Relaxed structures from a DFT study of gaseous InCl2(StBu); name: (tert-butanethiolato)dichloroindium

They can include metastable forms and fragments. An ion may have rearranged or come apart. Learned potentials proposed many of the starting structures.

The neutral form of InCl2(StBu) (4 C, 2 Cl, 9 H, 1 In and 1 S atoms, singlet), relaxed in ωB97X-D3(BJ):
17
pbc="F F F"
In -0.813 2.192 1.615
Cl -1.695 4.259 2.118
Cl -0.111 1.04 3.489
C 0.093 -0.675 -1.951
C 0.04 -0.198 -0.494
C 1.453 -0.113 0.087
C -0.842 -1.133 0.336
S -0.718 1.484 -0.597
H 0.537 -1.683 -1.992
H 0.708 -0.002 -2.568
H -0.915 -0.723 -2.39
H 2.075 0.587 -0.49
H 1.928 -1.107 0.057
H 1.439 0.212 1.139
H -0.43 -2.155 0.309
H -1.868 -1.162 -0.06
H -0.88 -0.823 1.392

The cation of InCl2(StBu) (4 C, 2 Cl, 9 H, 1 In and 1 S atoms, charge +1, doublet), relaxed in ωB97X-D3(BJ):
17
pbc="F F F"
In -1.22 -0.236 -2.547
Cl 0.188 -0.927 -4.161
Cl -3.351 -0.549 -1.881
C -0.915 0.539 1.296
C 0.266 0.317 0.327
C 1.596 0.769 0.943
C 0.328 -1.134 -0.16
S -0.104 1.451 -1.055
H -0.965 1.58 1.646
H -1.882 0.26 0.849
H -0.744 -0.107 2.172
H 2.434 0.635 0.243
H 1.556 1.823 1.254
H 1.793 0.156 1.836
H 0.633 -1.791 0.669
H 1.06 -1.275 -0.971
H -0.672 -1.51 -0.459

The anion of InCl2(StBu) (4 C, 2 Cl, 9 H, 1 In and 1 S atoms, charge -1, doublet), relaxed in ωB97X-D3(BJ):
17
pbc="F F F"
In -2.61 1.71 0.211
Cl -3.407 0.675 2.278
Cl -3.323 0.12 -1.513
C 0.479 -0.177 -1.516
C 0.503 0.164 -0.021
C 1.953 0.179 0.484
C -0.304 -0.869 0.77
S -0.148 1.864 0.244
H 0.906 -1.183 -1.687
H 1.069 0.556 -2.088
H -0.551 -0.167 -1.9
H 2.545 0.942 -0.048
H 2.426 -0.806 0.319
H 1.988 0.409 1.56
H 0.173 -1.863 0.691
H -1.33 -0.961 0.382
H -0.369 -0.59 1.833

The neutral form of InCl(StBu) (4 C, 1 Cl, 9 H, 1 In and 1 S atoms, doublet), relaxed in ωB97X-D3(BJ):
16
pbc="F F F"
In -1.657 1.784 2.145
Cl -1.971 3.249 0.317
C 0.924 -1.619 0.062
C 0.129 -0.311 0.169
C -1.078 -0.351 -0.771
C 1.034 0.882 -0.15
S -0.423 -0.252 1.93
H 0.293 -2.488 0.304
H 1.299 -1.739 -0.968
H 1.787 -1.616 0.746
H -1.657 0.584 -0.726
H -1.743 -1.191 -0.519
H -0.736 -0.479 -1.812
H 0.482 1.832 -0.099
H 1.432 0.785 -1.175
H 1.883 0.928 0.549

The cation of InCl(StBu) (4 C, 1 Cl, 9 H, 1 In and 1 S atoms, charge +1, singlet), relaxed in ωB97X-D3(BJ):
16
pbc="F F F"
In -1.522 1.785 1.603
Cl -2.613 3.694 1.328
C 0.921 -1.671 0.108
C 0.172 -0.332 0.112
C -1.032 -0.373 -0.829
C 1.11 0.826 -0.226
S -0.409 -0.175 1.879
H 0.255 -2.506 0.373
H 1.313 -1.854 -0.905
H 1.771 -1.659 0.806
H -1.565 0.601 -0.865
H -1.753 -1.15 -0.539
H -0.698 -0.573 -1.858
H 0.577 1.799 -0.248
H 1.534 0.683 -1.232
H 1.938 0.905 0.493

The anion of InCl(StBu) (4 C, 1 Cl, 9 H, 1 In and 1 S atoms, charge -1, singlet), relaxed in ωB97X-D3(BJ):
16
pbc="F F F"
In -1.813 1.891 2.513
Cl -1.882 3.141 0.281
C 0.93 -1.619 0.043
C 0.132 -0.313 0.16
C -1.064 -0.355 -0.798
C 1.039 0.874 -0.186
S -0.451 -0.182 1.895
H 0.299 -2.485 0.3
H 1.308 -1.752 -0.988
H 1.79 -1.611 0.733
H -1.643 0.578 -0.735
H -1.728 -1.199 -0.546
H -0.719 -0.481 -1.842
H 0.481 1.819 -0.118
H 1.429 0.775 -1.217
H 1.893 0.919 0.508
